Relaxed structures from a DFT study of these cases:
- solid Co(C15H26P)(CO) (C15H26P has SMILES CCP(CC)CC[c-]1c(C)c(C)c(C)c1C); molecular crystal, 4 formula units per primitive cell
- gaseous Co(C15H26P)(CO) (C15H26P has SMILES CCP(CC)CC[c-]1c(C)c(C)c(C)c1C); 4 formula units per primitive cell

They can include metastable forms, forms that only their symmetry keeps from distorting, and reference structures, such as a clean host or a free molecule. Many lattices were held, and may come from another functional.

The crystal (Co(C15H26P)(CO)), relaxed in rev-vdW-DF2 with the lattice free:
{"group": "P2_12_12_1", "cell": {"a": 7.015, "b": 13.892, "c": 16.211}, "sites": [["C", "4a", 0.0072, 0.9703, 0.4661], ["C", "4a", 0.0371, 0.6557, 0.0104], ["C", "4a", 0.0413, 0.397, 0.3474], ["C", "4a", 0.052, 0.2896, 0.0653], ["C", "4a", 0.0585, 0.3917, 0.5912], ["C", "4a", 0.0701, 0.6191, 0.6449], ["C", "4a", 0.0984, 0.0658, 0.2879], ["C", "4a", 0.1021, 0.559, 0.0401], ["C", "4a", 0.1039, 0.394, 0.0673], ["C", "4a", 0.1197, 0.8327, 0.1845], ["C", "4a", 0.1387, 0.4777, 0.8205], ["C", "4a", 0.152, 0.6532, 0.7284], ["C", "4a", 0.1966, 0.9595, 0.5076], ["C", "4a", 0.2163, 0.4624, 0.5762], ["C", "4a", 0.2184, 0.5642, 0.5961], ["C", "4a", 0.2227, 0.3833, 0.852], ["Co", "4a", 0.0638, 0.5021, 0.1569], ["H", "4a", 0.0097, 0.8694, 0.9673], ["H", "4a", 0.0174, 0.9606, 0.1207], ["H", "4a", 0.0194, 0.6818, 0.6091], ["H", "4a", 0.0196, 0.4631, 0.7778], ["H", "4a", 0.0395, 0.6705, 0.7737], ["H", "4a", 0.0536, 0.6633, 0.9428], ["H", "4a", 0.0537, 0.9221, 0.8693], ["H", "4a", 0.0558, 0.0731, 0.8445], ["H", "4a", 0.066, 0.762, 0.2048], ["H", "4a", 0.0806, 0.5207, 0.8719], ["H", "4a", 0.0949, 0.2564, 0.0061], ["H", "4a", 0.103, 0.7795, 0.4285], ["H", "4a", 0.1102, 0.3388, 0.8802], ["H", "4a", 0.111, 0.3259, 0.6216], ["H", "4a", 0.1145, 0.1684, 0.4753], ["H", "4a", 0.1199, 0.7139, 0.0393], ["H", "4a", 0.1209, 0.2476, 0.1145], ["H", "4a", 0.1328, 0.3588, 0.3922], ["H", "4a", 0.167, 0.6045, 0.3993], ["H", "4a", 0.18, 0.9347, 0.5721], ["H", "4a", 0.1916, 0.8672, 0.2373], ["H", "4a", 0.2126, 0.0935, 0.9759], ["H", "4a", 0.213, 0.6582, 0.3012], ["H", "4a", 0.2257, 0.9719, 0.0092], ["H", "4a", 0.2266, 0.82, 0.1359], ["H", "4a", 0.24, 0.7183, 0.7211], ["O", "4a", 0.204, 0.1094, 0.2442], ["P", "4a", 0.192, 0.4453, 0.2643]]}

A free molecule (16 C, 1 Co, 26 H, 1 O and 1 P atoms), relaxed in rev-vdW-DF2:
45
pbc="F F F"
H 2.866 -1.282 3.413
H 3.17 -0.786 1.735
H 1.743 -1.775 2.114
H -2.025 2.952 2.973
H -1.265 1.462 3.572
H -2.204 1.422 2.067
H -3.683 -0.516 -1.355
H -3.188 -2.216 -1.246
H -3.289 -1.424 -2.833
H -0.528 -3.59 -2.738
H -1.408 -3.628 -1.194
H 0.366 -3.709 -1.204
H -2.07 1.999 -2.861
H -1.443 2.605 -1.314
H -2.91 1.611 -1.342
H 2.431 -1.712 -2.737
H 2.9 -0.769 -1.311
H 2.293 -2.425 -1.114
H 2.08 1.601 -2.095
H 0.721 2.527 -1.459
H 2.173 1.146 3.066
H 0.791 0.118 3.502
H 0.462 2.964 2.432
H -0.527 2.949 0.955
H 2.271 2.539 0.418
H 2.76 0.858 0.115
O -1.6 -1.87 2.337
C -1.154 -1.335 1.384
C 2.379 -0.956 2.482
C -1.508 2.032 2.662
C -3.004 -1.271 -1.777
C -0.504 -3.243 -1.689
C -1.917 1.736 -1.797
C 2.163 -1.494 -1.686
C 1.285 1.59 -1.329
C 1.546 0.304 2.718
C -0.256 2.359 1.847
C 1.904 1.552 0.084
C -1.574 -0.847 -1.663
C -0.431 -1.75 -1.619
C -1.091 0.496 -1.655
C 0.763 -0.972 -1.586
C 0.354 0.418 -1.549
P 0.618 0.852 1.223
Co -0.457 -0.523 0.054
